Relaxed crystal structures

Na2PtS2 (Cmc21), relaxed in r2SCAN:
{"group": "Cmc2_1", "cell": {"a": 3.56, "b": 10.376, "c": 10.832}, "sites": [["Na", "4a", 0, 0.0676, 0], ["Na", "4a", 0, 0.3281, 0.2154], ["Pt", "4a", 0, 0.3647, 0.8773], ["S", "4a", 0, 0.0505, 0.2595], ["S", "4a", 0, 0.22, 0.4956]]}

Na2NiSe2 (Cmc21), relaxed in r2SCAN:
{"group": "Cmc2_1", "cell": {"a": 3.518, "b": 10.751, "c": 11.21}, "sites": [["Na", "4a", 0, 0.066, 0], ["Na", "4a", 0, 0.3244, 0.2162], ["Ni", "4a", 0, 0.3672, 0.8745], ["Se", "4a", 0, 0.0498, 0.2612], ["Se", "4a", 0, 0.2152, 0.4885]]}

Na2PdSe2 (Cmcm), relaxed in r2SCAN:
{"group": "Cmcm", "cell": {"a": 3.727, "b": 13.932, "c": 8.901}, "sites": [["Na", "8f", 0, 0.1337, 0.0379], ["Pd", "4c", 0, 0.3531, 0.25], ["Se", "4c", 0, 0.7333, 0.25], ["Se", "4c", 0, 0.9703, 0.25]]}

NaLiPdSe2 (Cmc21), relaxed in r2SCAN:
{"group": "Cmc2_1", "cell": {"a": 3.694, "b": 13.384, "c": 8.595}, "sites": [["Li", "4a", 0, 0.1122, 0.06], ["Na", "4a", 0, 0.1402, 0.4679], ["Pd", "4a", 0, 0.3362, 0.2534], ["Se", "4a", 0, 0.7107, 0.2265], ["Se", "4a", 0, 0.9578, 0.2777]]}

Na2PtAsP (Cmcm), relaxed in PBE:
{"group": "Cmcm", "cell": {"a": 5.116, "b": 10.76, "c": 7.929}, "sites": [["Na", "8f", 0, 0.3462, 0.0098], ["Pt", "4a", 0, 0, 0], ["As", "4c", 0, 0.859, 0.25], ["P", "4c", 0, 0.1188, 0.25]]}

NaTlPtS2 (Cmc21), relaxed in PBE:
{"group": "Cmc2_1", "cell": {"a": 3.624, "b": 11.285, "c": 11.392}, "sites": [["Na", "4a", 0, 0.0626, 0], ["Tl", "4a", 0, 0.3327, 0.2118], ["Pt", "4a", 0, 0.3553, 0.877], ["S", "4a", 0, 0.0609, 0.2705], ["S", "4a", 0, 0.2285, 0.4844]]}
